Relaxed point defects in BeS (F-43m)

Each is one defect in a periodic cell, named by the atoms that it adds and removes. Nearby atoms may have rearranged, and its site needn't be the most stable one. Unless it was free, the lattice is the bulk crystal's, which may come from another functional.

In in place of one Be atom (Be26InS27, charge +1), loosely relaxed in r2SCAN:
54
Lattice="-7.3036 0 7.3036 0 7.3036 7.3036 -7.3036 7.3036 0" pbc="T T T"
Be -2.489 2.493 0.036
Be -4.813 4.813 0.037
Be -2.476 0.029 2.488
Be -4.865 2.437 2.452
Be -0.03 2.48 2.487
Be -7.273 4.826 2.487
Be -2.438 4.869 2.451
Be -4.826 7.277 2.488
S -3.651 3.653 3.656
S -6.084 6.086 3.657
S -8.522 8.524 3.656
Be -4.812 0.016 4.821
Be -7.286 2.495 4.821
Be -0.017 4.812 4.822
Be -2.49 7.289 4.822
Be -9.727 4.881 4.877
Be -4.864 4.867 4.879
Be -7.303 7.305 4.883
Be -9.743 9.742 4.879
Be -4.878 9.728 4.877
S -6.089 3.654 6.087
S -8.52 6.089 6.084
S -3.648 6.091 6.087
S -10.958 8.518 6.088
S -6.085 8.521 6.084
S -8.517 10.955 6.087
Be -4.825 2.482 7.292
Be -2.477 4.824 7.292
Be -7.306 4.879 7.31
Be -9.731 7.303 7.31
Be -4.874 7.307 7.31
Be -7.3 9.73 7.31
S -8.523 3.659 8.521
S -10.953 6.085 8.521
S -6.088 6.091 8.515
S -8.518 8.519 8.515
S -3.653 8.524 8.521
S -6.082 10.95 8.522
S -10.954 10.957 8.516
S -13.252 8.666 8.674
S -8.658 13.246 8.675
Be -4.875 4.877 9.728
Be -7.303 7.305 9.737
Be -9.731 9.732 9.728
S -10.958 8.527 10.943
S -13.382 10.952 10.943
S -8.527 10.961 10.942
S -10.951 13.385 10.943
S -8.517 6.091 10.956
S -6.089 8.519 10.957
S -8.696 8.704 13.227
S -13.213 13.209 13.226
S -10.955 10.956 13.373
In -7.302 7.304 14.56

In in place of one Be atom (Be26InS27, charge -1), relaxed in r2SCAN:
54
Lattice="-7.3036 0 7.3036 0 7.3036 7.3036 -7.3036 7.3036 0" pbc="T T T"
In -6.79 6.793 0.468
S -3.668 3.67 3.615
S -6.101 6.105 3.641
S -8.526 8.524 3.612
Be -2.444 2.446 4.842
Be -4.893 4.896 4.852
Be -7.304 7.306 4.859
S -6.093 3.673 6.053
S -8.521 6.092 6.065
S -3.669 6.095 6.055
S -10.963 8.538 6.059
S -6.091 8.521 6.066
S -8.538 10.967 6.061
Be -4.829 2.534 7.271
Be -2.532 4.83 7.275
Be -7.303 4.875 7.295
Be -9.731 7.313 7.288
Be -4.874 7.305 7.296
Be -7.312 9.732 7.287
S -8.532 3.667 8.5
S -10.934 6.113 8.488
S -6.085 6.085 8.512
S -8.524 8.524 8.501
S -3.665 8.534 8.498
S -6.111 10.933 8.484
S -10.96 10.962 8.515
S -13.194 8.881 8.676
S -8.876 13.195 8.679
Be -9.746 4.895 9.704
Be -12.179 7.329 9.721
Be -7.305 7.307 9.731
Be -4.894 9.748 9.701
Be -7.32 12.185 9.713
Be -7.318 2.508 9.759
Be -2.51 7.318 9.757
Be -9.734 9.738 9.758
Be -12.174 12.171 9.751
S -8.534 6.089 10.923
S -6.088 8.538 10.922
S -10.934 13.393 10.949
S -10.913 8.508 10.977
S -13.393 10.929 10.955
S -8.505 10.918 10.974
Be -7.326 4.828 12.076
Be -4.828 7.329 12.073
Be -9.693 7.324 12.21
Be -12.146 9.728 12.177
Be -7.323 9.696 12.209
Be -9.727 12.147 12.173
S -13.196 13.199 12.988
S -8.463 8.467 13.434
S -10.921 10.925 13.39
Be -9.694 9.697 14.579
Be -12.2 12.199 14.588

In in place of one Be atom (Be26InS27, atomic moments summing to 0.5 μB), loosely relaxed in r2SCAN:
54
Lattice="-7.3036 0 7.3036 0 7.3036 7.3036 -7.3036 7.3036 0" pbc="T T T"
Be -2.424 2.427 0.01
In -7.061 7.06 0.189
S -3.664 3.666 3.624
S -6.102 6.104 3.618
S -8.525 8.525 3.625
Be -2.443 2.445 4.849
Be -4.885 4.888 4.847
Be -7.288 2.429 4.87
Be -9.72 4.853 4.873
Be -7.305 7.307 4.86
Be -2.425 7.292 4.871
Be -4.852 9.719 4.876
S -6.085 3.667 6.065
S -8.518 6.089 6.07
S -3.662 6.087 6.066
S -10.959 8.532 6.065
S -6.088 8.518 6.071
S -8.53 10.961 6.067
Be -4.819 2.514 7.279
Be -2.511 4.819 7.282
Be -7.299 4.878 7.298
Be -9.733 7.31 7.289
Be -4.874 7.301 7.299
Be -7.307 9.735 7.29
S -8.523 3.665 8.508
S -10.963 6.105 8.489
S -6.08 6.082 8.513
S -8.518 8.519 8.502
S -3.662 8.524 8.508
S -10.952 10.953 8.519
S -6.103 10.964 8.488
S -13.184 8.807 8.701
S -8.802 13.182 8.705
Be -9.751 4.886 9.716
Be -7.299 7.302 9.727
Be -9.726 9.728 9.745
Be -4.884 9.753 9.715
Be -12.171 12.169 9.742
Be -7.322 2.497 9.774
Be -12.14 7.319 9.761
Be -2.497 7.321 9.775
Be -7.315 12.141 9.76
S -8.522 6.083 10.931
S -6.081 8.524 10.93
S -10.935 13.383 10.947
S -10.918 8.508 10.972
S -13.383 10.933 10.951
S -8.507 10.92 10.971
Be -7.319 4.813 12.094
Be -4.812 7.322 12.091
S -13.161 13.164 13.072
S -8.551 8.558 13.349
S -10.917 10.918 13.384
Be -12.138 12.138 14.59
